Relaxed surfaces of Sr2As4GaIn3 (P3m1)

Miller indices refer to the conventional cell with roughly a = 4.2 Å, c = 18.0 Å. A slab's termination, or an adsorbate's site, needn't be the most stable one. Unless it was free, the lattice is the bulk crystal's, which may come from another functional.

A (10-10) slab (12 As, 3 Ga, 9 In and 6 Sr atoms), relaxed in r2SCAN with the first 10 atoms held:
30
Lattice="4.205 0 0 0 17.9636 0 0 0 27.5387" pbc="T T F"
Ga 2.102 2.975 12.555
In 2.102 5.603 12.555
As 2.102 10.784 12.555
As 2.102 15.954 12.555
Sr 0 8.78 13.769
Sr 0 17.948 13.769
As 2.102 2.021 14.983
As 2.102 6.789 14.983
In 2.102 11.969 14.983
In 2.102 14.763 14.983
In 2.102 12.006 8.373
In 2.102 14.771 8.383
As 0 10.543 8.8
As 0 16.238 8.819
Sr 2.102 0.231 10.246
Sr 2.102 8.549 10.21
As 0 6.753 11.343
In 0 11.929 11.338
In 0 14.803 11.34
As 0 2.054 11.438
Ga 0 2.965 16.113
In 0 5.646 16.185
As 0 10.828 16.188
As 0 15.893 16.184
Sr 2.102 9.022 17.326
Sr 2.102 17.678 17.301
As 0 1.774 18.503
As 0 7.061 18.736
Ga 2.102 3 18.91
In 2.102 5.584 19.081

A (11-20) slab (20 As, 5 Ga, 15 In and 10 Sr atoms), relaxed in r2SCAN:
50
Lattice="7.2832 0 0 0 17.9636 0 0 0 23.81" pbc="T T F"
As 2.298 6.894 7.544
As 4.963 10.65 7.527
As 4.992 16.108 7.545
Sr 0.026 0.023 7.743
Sr 7.271 8.764 7.672
As 2.347 1.919 7.811
In 4.374 5.572 8.126
In 2.887 11.982 8.087
In 2.915 14.754 8.07
Ga 4.387 2.983 8.349
In 1.24 5.636 9.702
Sr 3.629 8.787 9.704
As 1.172 10.786 9.747
In 5.996 11.949 9.667
In 6.025 14.753 9.656
Ga 1.269 3.006 9.811
As 6.077 6.816 9.769
As 1.2 15.925 9.756
Sr 3.673 17.891 9.785
As 6.097 2.002 9.859
As 2.39 2.038 11.905
Ga 4.786 2.97 11.905
In 4.813 5.632 11.905
As 2.396 6.801 11.905
Sr 7.274 8.789 11.905
As 4.879 10.805 11.905
In 2.446 11.932 11.905
In 2.463 14.75 11.905
As 4.909 15.876 11.905
Sr 0.018 17.897 11.905
As 6.097 2.002 13.951
Ga 1.269 3.006 13.999
As 6.077 6.816 14.041
Sr 3.673 17.891 14.025
In 1.24 5.636 14.108
Sr 3.629 8.787 14.106
As 1.172 10.786 14.063
In 5.996 11.949 14.143
As 1.2 15.925 14.054
In 6.025 14.753 14.154
Ga 4.387 2.983 15.461
In 4.374 5.572 15.684
In 2.887 11.982 15.723
In 2.915 14.754 15.74
As 2.347 1.919 15.998
Sr 0.026 0.023 16.067
Sr 7.271 8.764 16.138
As 2.298 6.894 16.266
As 4.963 10.65 16.283
As 4.992 16.108 16.265

A (10-11) slab (24 As, 6 Ga, 18 In and 12 Sr atoms), relaxed in r2SCAN with the first 24 atoms held:
60
Lattice="8.41 0 0 2.1025 18.329 0 0 0 27.6997" pbc="T T F"
In 4.205 13.504 11.824
In 8.41 13.504 11.824
As 2.102 9.363 12.223
As 6.307 9.363 12.223
As 2.102 0.293 12.862
As 6.307 0.293 12.862
Sr 4.205 7.158 13.015
Sr 8.41 7.158 13.015
As 2.102 14.43 13.25
As 6.307 14.43 13.25
As 2.102 4.965 13.809
As 6.307 4.965 13.809
Ga 4.205 0.987 14.241
Ga 8.41 0.987 14.241
In 4.205 3.562 14.763
In 8.41 3.562 14.763
In 2.102 10.042 14.838
In 6.307 10.042 14.838
Sr 4.205 16.143 14.836
Sr 8.41 16.143 14.836
In 2.102 12.78 15.393
In 6.307 12.78 15.393
As 4.205 8.639 15.792
As 8.41 8.639 15.792
In 2.103 14.721 7.767
In 6.308 11.448 8.28
In 2.102 11.861 8.413
As 4.147 10.036 8.519
As 8.468 10.038 8.52
In 6.307 14.16 8.807
Sr 2.103 7.889 9.399
Sr 6.307 7.914 9.401
As 4.151 15.273 9.66
As 8.463 15.273 9.66
As 4.207 5.747 10.056
As 8.406 5.84 10.101
In 2.114 4.554 11.066
In 6.294 4.551 11.066
In 4.206 10.727 11.236
In 8.409 10.727 11.235
Sr 2.102 16.827 11.245
Sr 6.308 16.833 11.219
Ga 1.278 2.112 11.493
Ga 7.132 2.112 11.492
As 2.103 17.904 16.218
As 6.308 17.89 16.444
Sr 2.103 6.599 16.575
Sr 6.306 6.599 16.575
As 4.258 13.686 16.822
As 8.357 13.687 16.822
As 4.205 4.322 17.441
As 8.41 4.345 17.424
Ga 1.933 0.131 17.704
Ga 6.479 0.132 17.704
In 2.097 2.754 17.742
In 6.313 2.755 17.743
Sr 6.307 15.422 18.294
Sr 2.102 14.479 18.629
As 3.326 17.175 19.686
As 9.293 17.176 19.686

A (10-11) slab (24 As, 6 Ga, 18 In and 12 Sr atoms), relaxed in r2SCAN with the first 24 atoms held:
60
Lattice="8.41 0 0 2.1025 18.329 0 0 0 27.6997" pbc="T T F"
In 4.205 13.504 11.824
In 8.41 13.504 11.824
As 2.102 9.363 12.223
As 6.307 9.363 12.223
As 2.102 0.293 12.862
As 6.307 0.293 12.862
Sr 4.205 7.158 13.015
Sr 8.41 7.158 13.015
As 2.102 14.43 13.25
As 6.307 14.43 13.25
As 2.102 4.965 13.809
As 6.307 4.965 13.809
Ga 4.205 0.987 14.241
Ga 8.41 0.987 14.241
In 4.205 3.562 14.763
In 8.41 3.562 14.763
In 2.102 10.042 14.838
In 6.307 10.042 14.838
Sr 4.205 16.143 14.836
Sr 8.41 16.143 14.836
In 2.102 12.78 15.393
In 6.307 12.78 15.393
As 4.205 8.639 15.792
As 8.41 8.639 15.792
In 2.103 14.631 7.879
In 6.308 11.452 8.285
In 2.103 11.792 8.448
As 4.159 10.021 8.507
As 8.458 10.023 8.506
In 6.307 14.164 8.803
Sr 2.104 7.873 9.407
Sr 6.308 7.894 9.412
As 4.158 15.296 9.658
As 8.456 15.295 9.658
As 4.208 5.739 10.056
As 8.408 5.832 10.102
In 2.116 4.544 11.07
In 6.295 4.542 11.071
In 4.207 10.725 11.24
In 8.408 10.724 11.237
Sr 6.307 16.848 11.233
Sr 2.102 16.841 11.259
Ga 1.279 2.101 11.477
Ga 7.132 2.099 11.476
As 2.104 17.9 16.219
As 6.309 17.893 16.447
Sr 2.104 6.601 16.575
Sr 6.306 6.602 16.576
As 4.258 13.693 16.813
As 8.356 13.694 16.814
As 4.204 4.327 17.437
As 8.409 4.352 17.421
Ga 1.933 0.135 17.705
Ga 6.482 0.135 17.707
In 2.096 2.759 17.732
In 6.313 2.758 17.733
Sr 6.306 15.428 18.305
Sr 2.102 14.556 18.585
As 3.332 17.216 19.711
As 9.293 17.218 19.714

A (01-11) slab (24 As, 6 Ga, 18 In and 12 Sr atoms), relaxed in r2SCAN with the first 24 atoms held:
60
Lattice="8.41 0 0 -2.1025 18.329 0 0 0 27.6913" pbc="T T F"
In 0 12.695 11.824
In 4.205 12.695 11.824
As 2.102 16.842 12.222
As 6.307 16.842 12.222
As 0 7.618 12.853
As 4.205 7.618 12.853
Sr 2.102 0.708 13.016
Sr 6.307 0.708 13.016
As 2.102 11.775 13.249
As 6.307 11.775 13.249
As 0 2.946 13.8
As 4.205 2.946 13.8
In 2.102 6.697 14.279
In 6.307 6.697 14.279
Ga 2.102 4.122 14.801
Ga 6.307 4.122 14.801
Sr 0 10.052 14.837
Sr 4.205 10.052 14.837
In 2.102 16.157 14.838
In 6.307 16.157 14.838
In 2.102 13.419 15.393
In 6.307 13.419 15.393
As 0 17.565 15.791
As 4.205 17.565 15.791
In 2.103 14.858 8.109
In 6.306 14.863 8.138
As 0 16.352 8.478
As 4.203 16.356 8.48
In 6.306 12.246 8.96
In 2.103 12.261 8.999
Sr 0.009 0.148 9.499
Sr 4.192 0.147 9.502
As -0.005 10.82 9.549
As 4.21 10.818 9.551
As 6.306 2.231 10.227
As 2.1 2.215 10.259
In 0.647 5.735 11.077
In 3.556 5.736 11.075
Ga -0.056 3.223 11.248
Ga 4.259 3.224 11.249
In 0.001 15.492 11.204
In 4.204 15.493 11.206
Sr 2.102 9.276 11.276
Sr 6.308 9.327 11.315
As 6.307 8.392 16.306
As 2.102 8.338 16.539
Sr 0.004 1.246 16.555
Sr 4.201 1.246 16.553
As 0.041 12.495 16.797
As 4.164 12.495 16.798
As 6.307 3.539 17.277
As 2.103 3.597 17.275
Ga -0.026 4.956 17.624
Ga 4.231 4.957 17.624
In -0.15 7.598 17.953
In 4.354 7.598 17.953
Sr 6.307 11.098 18.283
Sr 2.103 10.869 18.363
As -0.886 8.886 20.153
As 5.091 8.885 20.153

A (01-11) slab (24 As, 6 Ga, 18 In and 12 Sr atoms), relaxed in r2SCAN with the first 24 atoms held:
60
Lattice="8.41 0 0 -2.1025 18.329 0 0 0 27.6913" pbc="T T F"
In 0 12.695 11.824
In 4.205 12.695 11.824
As 2.102 16.842 12.222
As 6.307 16.842 12.222
As 0 7.618 12.853
As 4.205 7.618 12.853
Sr 2.102 0.708 13.016
Sr 6.307 0.708 13.016
As 2.102 11.775 13.249
As 6.307 11.775 13.249
As 0 2.946 13.8
As 4.205 2.946 13.8
In 2.102 6.697 14.279
In 6.307 6.697 14.279
Ga 2.102 4.122 14.801
Ga 6.307 4.122 14.801
Sr 0 10.052 14.837
Sr 4.205 10.052 14.837
In 2.102 16.157 14.838
In 6.307 16.157 14.838
In 2.102 13.419 15.393
In 6.307 13.419 15.393
As 0 17.565 15.791
As 4.205 17.565 15.791
In 2.107 14.887 7.272
In 6.304 14.884 8.243
As 0.043 16.276 8.521
As 4.163 16.286 8.525
In 6.306 12.179 8.853
In 2.103 12.551 8.965
Sr 0.01 0.052 9.438
Sr 4.196 0.039 9.464
As 0.029 10.894 9.6
As 4.175 10.892 9.601
As 6.306 2.206 10.22
As 2.106 2.185 10.253
In 0.645 5.689 11.138
In 3.559 5.693 11.136
Ga -0.048 3.161 11.233
Ga 4.254 3.166 11.233
Sr 2.102 9.326 11.238
In 0.015 15.484 11.177
In 4.191 15.485 11.178
Sr 6.307 9.375 11.265
As 6.308 8.386 16.321
Sr 0.003 1.236 16.567
Sr 4.202 1.235 16.568
As 2.103 8.336 16.555
As 0.04 12.501 16.814
As 4.165 12.501 16.813
As 6.308 3.534 17.281
As 2.103 3.589 17.28
Ga -0.024 4.943 17.631
Ga 4.229 4.944 17.63
In -0.147 7.584 17.951
In 4.352 7.585 17.952
Sr 6.307 11.094 18.28
Sr 2.102 10.895 18.351
As -0.898 8.859 20.167
As 5.105 8.859 20.167
